Relaxed structures: amorphous B60Al20Zn20 oxide

A learned potential made each cell by melting and quenching, and DFT then relaxed it at 0 K.

A cell of the glass, with its volume free (Al8B24O56Zn8), relaxed in r2SCAN+rVV10:
96
Lattice="10.2457 0 0 0 10.2457 0 0 0 10.2457" pbc="T T T"
Zn 2.779 0.563 0.235
O 6.406 2.34 0.159
B 1.553 3.577 0.156
O 6.623 5.17 0.321
O 3.611 8.231 0.322
B 0.243 1.591 0.518
Al 4.711 2.65 0.551
O 9.756 7.648 0.566
B 7.119 9.442 0.618
O 0.982 0.557 0.795
O 7.413 8.155 0.893
O 9.311 2.014 1.088
O 2.483 6.282 1.085
O 4.636 4.218 1.254
Al 7.574 1.902 1.386
O 1.948 3.312 1.386
B 5.693 5.063 1.402
B 3.036 7.579 1.393
B 8.669 7.826 1.476
O 7.15 0.184 1.577
O 4.122 1.369 1.611
O 8.533 6.478 2.252
Zn 2.253 4.822 2.539
O 0.174 4.943 2.459
O 5.853 5.737 2.542
O 9.045 8.818 2.521
O 2.98 8.011 2.632
B 9.853 6.133 2.686
B 3.505 1.483 2.833
Zn 9.569 3.216 2.84
O 7.62 2.745 2.915
O 2.727 0.446 3.229
Al 7.121 6.467 3.411
O 0.262 7.127 3.351
Zn 7.176 9.839 3.426
B 9.951 8.4 3.451
O 3.644 2.622 3.594
Al 3.465 9.116 3.945
O 5.132 9.687 3.928
O 6.795 8.02 4.067
O 3.315 4.896 4.208
O 0.371 2.223 4.306
B 4.055 3.714 4.273
Zn 1.192 0.531 4.42
O 0.04 9.147 4.521
Zn 6.904 2.628 4.673
O 7.71 5.563 4.766
O 4.455 7.672 4.842
B 5.614 8.561 4.755
O 9.551 4.117 4.901
O 7.238 0.73 5.085
O 5.172 3.677 5.068
B 0.073 3.029 5.372
Al 3.458 6.345 5.354
O 2.37 9.434 5.403
B 8.676 5.001 5.453
O 1.92 6.818 5.801
Al 0.905 8.214 5.911
B 6.715 0.014 6.123
O 6.05 9.095 6.079
O 9.686 7.26 6.366
O 7.217 3.516 6.498
O 0.369 2.84 6.654
Al 5.557 4.249 6.727
O 4.421 5.708 6.837
O 8.813 5.194 6.89
Zn 2.507 0.055 7.138
O 3.087 1.849 7.153
B 9.33 6.483 7.339
O 0.614 9.435 7.287
O 6.921 0.502 7.47
B 7.894 4.238 7.586
O 5.027 3.042 7.885
B 9.738 9.887 7.908
B 4.337 6.442 8.04
B 3.835 2.331 8.128
O 6.752 5.053 8.111
O 3.652 7.6 8.136
O 8.568 9.122 8.07
Al 10.011 2.529 8.223
B 7.443 9.813 8.391
O 9.632 0.876 8.453
Zn 6.771 2.191 8.515
O 8.487 3.368 8.513
O 9.274 6.589 8.702
O 3.123 9.734 8.895
O 4.941 5.995 9.176
B 3.447 8.471 9.207
B 6.167 5.397 9.328
O 1.254 7.017 9.419
O 3.598 2.204 9.496
B 10.113 7.129 9.631
O 6.787 9.83 9.577
O 0.731 2.618 9.748
O 1.704 4.735 9.664
B 1.846 6.01 10.123

A cell of the glass, with its volume free (Al8B24O56Zn8), relaxed in r2SCAN+rVV10:
96
Lattice="10.4909 0 0 0 10.4909 0 0 0 10.4909" pbc="T T T"
O 8.821 2.435 0.056
O 8.488 8.598 0.1
O 7.46 0.213 0.238
O 0.342 10.001 0.276
Zn 5.769 1.568 0.478
Al 4.468 6.057 0.453
O 0.326 4.412 0.576
O 10.281 7.347 0.628
B 7.086 5.547 0.807
Zn 1.374 6.281 0.885
O 4.026 1.185 0.967
Al 9.361 3.708 1.224
O 8.121 4.944 1.399
Al 8.418 1.152 1.504
O 5.945 5.928 1.533
O 3.274 6.683 1.588
Al 10.242 8.907 1.575
B 3.342 1.271 2.078
O 6.831 1.541 2.228
O 9.419 2.391 2.404
O 9.056 10.099 2.37
O 2.677 2.455 2.525
O 1.111 8.505 2.615
O 5.77 3.523 2.837
O 1.853 5.438 2.831
O 3.155 0.159 2.933
B 3.051 6.257 2.916
O 8.985 7.876 2.887
B 6.285 2.344 3.205
Al 5.86 5.175 3.232
B 8.464 9.131 3.222
O 10.04 5.064 3.258
B 0.857 4.721 3.388
B 2.004 2.486 3.696
O 4.226 5.789 3.673
B 1.853 8.495 3.701
Al 8.876 6.319 3.754
O 1.121 3.513 4.033
O 2.63 7.366 4.008
B 2.39 0.222 4.055
O 7.274 5.707 4.125
Zn 9.602 2.733 4.201
O 7.617 9.349 4.213
O 6.271 1.885 4.516
O 1.988 1.428 4.58
O 1.925 9.547 4.622
Al 3.72 6.618 5.221
O 9.456 6.604 5.424
B 5.851 2.548 5.645
O 5.183 3.729 5.602
O 9.771 1.465 5.706
O 8.615 3.459 5.732
O 4.908 7.675 5.863
Al 7.706 9.051 5.913
Zn 7.853 5.21 6.178
B 10.022 7.57 6.197
O 3.487 5.282 6.325
O 9.488 8.853 6.255
B 5.944 7.001 6.419
B 9.035 2.367 6.471
O 7.163 7.546 6.609
B 4.797 4.627 6.664
O 5.878 5.641 6.735
Zn 10.34 0.034 6.754
O 7.147 10.361 6.831
O 6.083 2.019 6.888
O 0.7 7.303 6.862
B 6.335 0.768 7.383
O 8.829 2.091 7.779
O 2.749 7.532 7.842
B 1.414 7.836 7.903
O 4.521 4.094 8.038
O 8.113 4.845 8.124
Zn 2.834 5.206 8.168
O 0.453 0.289 8.523
O 5.685 0.496 8.58
O 4.212 9.205 8.567
B 3.778 7.924 8.714
Zn 7.657 3.08 8.885
O 0.986 3.368 8.946
B 5.425 9.692 8.941
B 8.053 5.819 9.031
O 0.92 8.528 8.957
O 9.061 6.743 9.133
Zn 10.256 1.968 9.21
B 4.932 3.843 9.36
O 4.288 7.02 9.533
B 0.595 9.786 9.462
O 1.644 5.554 9.552
O 6.346 8.928 9.609
O 5.971 3.014 9.689
B 0.96 4.369 9.818
O 7.019 5.863 9.971
B 9.269 7.512 10.229
O 4.228 4.456 10.344
B 7.425 9.44 10.282

A cell of the glass, with its volume free (Al8B24O56Zn8), relaxed in r2SCAN+rVV10:
96
Lattice="10.3413 0 0 0 10.3413 0 0 0 10.3413" pbc="T T T"
B 2.653 1.01 0.143
Al 7.458 3.909 0.415
Zn 9.074 6.326 0.422
B 1.622 5.999 0.531
O 7.415 9.752 0.576
O 1.548 1.587 0.681
Zn 0.118 3.655 0.771
O 3.264 10.237 0.771
O 5.989 3.412 1.106
O 2.256 7.243 1.095
O 4.313 1.792 1.489
B 4.383 0.421 1.56
O 8.416 4.898 1.602
O 0.945 5.255 1.604
B 0.763 1.342 1.769
B 5.104 2.865 1.955
O 10.29 2.324 2.212
O 5.245 10.024 2.203
Al 7.026 9.949 2.254
O 0.56 0.17 2.434
B 1.868 7.519 2.378
O 0.661 8.114 2.603
B 7.809 5.111 2.87
O 7.874 0.938 2.968
O 6.621 5.621 3.034
O 4.833 3.296 3.233
O 7.401 8.56 3.281
B 0.701 9.352 3.335
O 2.718 7.255 3.441
Al 9.468 1.03 3.506
Zn 0.26 5.345 3.462
O 8.703 4.719 3.881
O 1.992 9.404 4.086
O 9.938 9.589 4.239
O 2.299 1.951 4.288
O 1.302 4.076 4.345
B 1.174 2.771 4.428
B 2.725 8.259 4.368
B 6.83 8.282 4.444
Zn 5.668 4.929 4.53
Al 3.852 2.726 4.562
O 5.533 7.984 4.645
O 0.011 1.993 4.772
O 10.094 6.68 5.123
B 8.291 4.439 5.233
O 4.444 1.237 5.39
Al 9.456 8.341 5.364
Zn 2.711 0.292 5.477
O 7.074 4.066 5.542
O 3.389 8.32 5.549
O 7.684 8.302 5.627
O 3.987 3.987 5.717
O 4.534 6.18 5.743
B 4.675 7.622 5.707
O 9.321 4.621 6.146
B 10.109 5.738 6.193
O 6.502 0.832 6.418
O 8.787 0.822 6.422
B 3.781 5.162 6.375
B 5.258 1.313 6.504
Al 0.052 1.455 6.517
O 1.269 0.14 6.774
O 5.263 8.156 7.045
O 10.078 8.698 6.975
B 7.668 1.133 7.083
O 1.112 2.777 7.086
O 0.481 5.994 7.317
Al 7.048 8.106 7.298
O 3.04 5.348 7.498
B 0.825 9.388 7.521
O 4.704 1.822 7.671
O 7.856 6.624 7.729
O 4.009 9.958 7.999
B 4.457 8.667 8.106
O 7.631 1.766 8.328
B 0.603 2.802 8.321
B 3.946 0.95 8.36
O 5.838 5.495 8.356
O 9.997 1.755 8.539
B 7.143 5.715 8.512
Zn 9.869 7.438 8.496
Al 1.559 5.267 8.552
O 7.276 9.198 8.602
O 1.249 8.985 8.725
B 8.726 2.059 9.079
O 4.106 7.882 9.128
O 0.779 3.774 9.225
Zn 4.259 5.855 9.188
O 3.049 1.43 9.27
O 7.847 5.126 9.544
O 0.574 6.311 9.854
B 7.803 9.011 9.879
O 8.8 8.038 10.029
Zn 2.56 8.599 10.049
O 2.644 5.356 10.055
O 8.663 2.707 10.268

A cell of the glass, with its volume free (Al8B24O56Zn8), relaxed in r2SCAN+rVV10:
96
Lattice="10.3262 0 0 0 10.3262 0 0 0 10.3262" pbc="T T T"
O 6.449 3.554 0.213
B 3.843 2.418 0.415
Al 2.316 4.359 0.431
O 8.166 5.843 0.477
O 0.352 1.429 0.582
O 7.171 8.006 0.727
Al 9.865 5.359 0.755
B 1.644 1.578 0.909
O 3.093 5.87 0.894
Zn 5.109 4.992 1.2
O 3.903 3.443 1.343
B 7.6 6.875 1.303
O 0.14 6.637 1.761
O 9.427 3.921 1.896
B 3.315 6.625 1.976
O 2.224 1.253 2.086
O 1.451 3.93 2.101
B 0.998 7.481 2.311
O 7.9 2.105 2.407
B 8.176 3.415 2.392
O 4.632 6.59 2.416
O 7.333 6.633 2.628
O 2.339 7.35 2.583
B 0.271 3.67 2.743
O 0.597 8.763 2.77
O 7.318 4.271 2.978
Zn 2.827 2.921 3.157
B 7.052 1.43 3.305
Zn 2.048 10.216 3.382
B 7.494 5.571 3.647
B 9.971 9.21 3.649
O 7.627 0.286 3.731
O 5.838 1.894 3.746
Al 5.594 7.123 3.797
O 8.789 8.607 3.862
B 7.559 9.271 3.926
O 3.724 9.528 3.852
O 0.135 3.256 3.99
O 6.427 8.619 4.137
O 3.806 4.228 4.29
O 0.153 10.324 4.308
O 8.746 5.642 4.391
O 6.322 5.677 4.489
Zn 5.928 3.734 4.582
O 2.682 1.547 4.706
Zn 4.643 0.917 4.956
B 4.112 8.888 4.968
O 2.04 5.637 5.128
O 4.353 7.505 5.072
B 3.219 4.952 5.267
B 9.043 6.566 5.371
Zn 9.306 3.665 5.457
O 0.054 6.888 5.494
B 10.202 0.42 5.62
B 1.958 1.847 5.825
O 7.505 3.158 5.83
B 1.216 6.371 5.944
O 0.722 1.376 6.141
O 4.511 9.635 6.077
O 8.068 7.008 6.231
O 9.239 10.194 6.352
O 4.928 2.561 6.455
B 3.783 3.255 6.625
O 3.775 4.698 6.583
O 2.531 2.722 6.745
Zn 5.362 8.003 6.758
O 10.287 4.073 7.143
Al 6.537 3.013 7.254
O 1.599 6.573 7.274
O 1.151 8.929 7.267
B 8.067 7.574 7.499
Al 9.891 9.463 7.817
B 1.645 7.863 7.881
O 6.056 4.562 7.969
O 4.152 7.04 8.018
O 6.786 7.803 8.045
Zn 1.539 4.658 8.138
O 9.14 7.93 8.187
B 9.573 3.611 8.264
Al 4.538 5.357 8.391
O 6.689 2.033 8.685
O 8.552 4.355 8.717
O 9.957 2.449 8.855
B 3.646 7.889 9.046
O 3.234 4.436 9.113
O 2.285 7.979 9.103
O 9.81 0.116 9.2
Al 7.11 4.857 9.496
B 10.119 1.334 9.619
Al 6.089 7.773 9.73
B 6.063 2.423 9.817
O 4.529 8.539 9.818
O 5.705 6 9.88
O 0.758 4.812 9.991
O 4.874 1.774 10.18
O 2.496 2.247 10.32

A cell of the glass, with its volume free (Al8B24O56Zn8), relaxed in r2SCAN+rVV10:
96
Lattice="10.5897 0 0 0 10.5897 0 0 0 10.5897" pbc="T T T"
O 9.656 2.999 0.072
Zn 5.47 3.697 0.111
O 9.847 7.961 0.108
B 4.826 6.563 0.225
O 4.027 7.678 0.303
B 7.205 0.934 0.518
O 1.659 7.504 0.528
O 6.137 6.62 0.554
O 7.215 4.501 0.822
Al 0.749 9.098 1.008
O 6.735 10.32 0.951
B 3.582 2.239 1.05
Al 8.562 3.384 1.285
B 6.904 5.758 1.282
O 7.424 1.978 1.449
O 2.542 1.535 1.452
O 10.122 5.713 1.465
O 4.835 2.381 1.668
O 2.203 9.787 1.847
O 10.168 9.649 2.201
B 6.264 9.92 2.215
B 2.227 0.581 2.449
O 5.628 8.772 2.428
B 10.207 5.032 2.593
O 7.28 6.089 2.552
Zn 3.816 9.093 2.637
Al 6.133 1.917 2.74
B 10.282 0.253 2.791
O 9.48 3.84 2.771
O 0.89 0.957 2.987
O 6.393 0.266 3.264
O 9.232 0.98 3.293
O 5.062 5.728 3.33
O 3.223 0.553 3.536
B 6.308 6.145 3.511
O 0.478 5.316 3.649
Zn 10.383 2.475 3.887
O 6.541 3.003 3.978
O 8.792 7.661 4.048
B 1.083 6.43 4.135
O 0.57 7.705 4.178
B 9.952 8.345 4.393
Zn 8.058 0.077 4.508
O 3.274 9.107 4.641
O 2.337 6.352 4.698
B 7.604 7.789 4.663
B 2.847 10.464 4.698
Zn 4.047 5.267 4.793
O 6.738 6.727 4.754
O 9.881 9.513 5.056
B 7.158 2.914 5.171
O 7.259 8.963 5.338
O 7.829 1.745 5.583
O 2.138 0.386 5.701
Al 2.853 7.776 5.661
O 10.338 2.702 5.823
O 4.199 3.864 6.045
O 7.145 3.956 6.05
O 1.87 3.678 6.155
Zn 0.628 10.092 6.328
O 4.184 6.884 6.359
Zn 7.803 5.63 6.562
B 0.714 3.222 6.694
B 6.822 9.111 6.684
B 3.061 3.913 6.814
Al 9.071 1.956 6.857
O 9.433 6.434 6.917
O 1.662 8.273 6.876
B 5.375 7.047 7.006
O 5.872 8.338 7.201
O 7.468 10.108 7.346
O 9.689 0.356 7.368
Zn 5.602 4.09 7.419
O 6.099 6.007 7.493
B 8.755 10.049 7.861
O 0.379 3.183 7.995
O 3.202 4.259 8.104
B 9.963 6.315 8.124
B 1.62 7.744 8.128
O 8.29 2.67 8.187
O 0.539 7.025 8.578
O 9.034 9.067 8.743
B 7.271 2.335 8.987
O 6.109 3.077 8.987
O 2.7 7.837 8.968
O 9.59 5.503 9.185
Al 10.437 3.906 9.482
O 7.355 1.2 9.794
Al 2.882 4.411 9.785
B 9.944 8.997 9.788
O 0.386 9.847 10.003
O 1.251 4.889 10.139
B 2.776 7.675 10.333
O 4.264 5.37 10.422
O 3.497 2.95 10.475
Al 0.18 6.403 10.57

A cell of the glass, with its volume free (Al8B24O56Zn8), relaxed in r2SCAN+rVV10:
96
Lattice="10.2749 0 0 0 10.2749 0 0 0 10.2749" pbc="T T T"
B 2.315 1.556 0.007
O 5.581 1.408 0.197
Zn 9.463 1.302 0.275
Al 4.217 4.663 0.299
O 8.95 9.614 0.391
O 2.173 8.698 0.482
O 1.083 6.296 0.73
B 1.655 4.957 0.928
B 5.444 0.318 1.039
O 7.458 5.005 0.991
B 6.423 5.915 0.994
O 6.428 9.701 1.211
O 2.314 1.903 1.267
O 4.26 0.106 1.711
O 3.373 6.218 1.764
Al 2.266 7.598 1.881
Al 7.969 9.361 1.851
O 4.509 4.222 1.992
O 1.197 4.316 1.995
O 10.097 1.78 2.143
O 6.239 6.718 2.064
Al 1.357 2.666 2.474
B 3.861 5.231 2.614
B 4.315 9.565 2.796
O 7.954 8.004 3.027
O 3.51 8.487 2.966
O 8.564 0.223 3.057
B 9.803 0.852 3.112
O 1.057 7.551 3.128
B 6.942 7.118 3.185
O 5.298 9.858 3.743
O 3.653 5.395 3.983
O 0.343 0.428 4.109
O 1.758 2.734 4.169
B 0.464 7.113 4.215
Zn 4.281 7.153 4.247
O 6.38 6.747 4.405
O 0.407 5.74 4.594
Zn 9.09 9.421 4.685
Zn 2.152 4.437 4.833
B 5.57 9.389 4.979
O 8.44 5.179 5.233
O 10.095 7.917 5.158
Zn 1.567 1.284 5.397
O 6.661 1.893 5.369
B 9.656 5.564 5.543
O 4.723 8.492 5.618
O 6.763 9.774 5.559
B 7.328 0.761 5.726
Al 6.848 5.65 5.742
O 5.895 4.171 5.862
O 8.667 0.699 6.11
B 6.556 2.997 6.214
O 3.075 0.195 6.262
O 3.62 2.428 6.637
O 2.281 4.967 6.657
O 2.422 7.405 6.706
B 3.94 1.164 6.826
Al 3.433 8.84 6.843
O 9.987 5.888 6.895
B 2.896 6.1 7.015
Zn 0.328 7.833 7.056
O 0.59 0.791 7.197
O 6.923 6.488 7.344
B 9.384 0.389 7.379
O 5.08 0.715 7.505
O 7.039 2.89 7.453
O 9.881 3.598 7.535
Zn 4.297 3.976 7.455
O 4.092 5.943 7.691
O 9.361 9.236 7.704
B 10.188 4.857 7.827
B 5.471 9.834 8.16
Al 8.511 2.823 8.301
O 4.501 8.81 8.27
B 1.225 0.482 8.381
O 8.87 1.105 8.507
B 7.687 6.29 8.497
O 1.891 9.535 8.468
Zn 5.336 7.09 8.612
O 6.683 9.598 8.611
O 7.878 4.978 8.911
O 0.911 7.564 9.032
O 0.246 5.272 9.096
Al 8.251 9.079 9.106
O 8.102 7.309 9.27
O 4.831 3.42 9.422
O 3.418 1.508 9.478
B 1.697 8.625 9.542
O 1.11 1.21 9.563
B 0.706 6.376 9.704
B 4.632 2.11 9.797
O 8.485 3.116 10.092
B 7.954 4.371 10.169
O 2.518 4.554 10.23
O 5.483 5.954 10.229
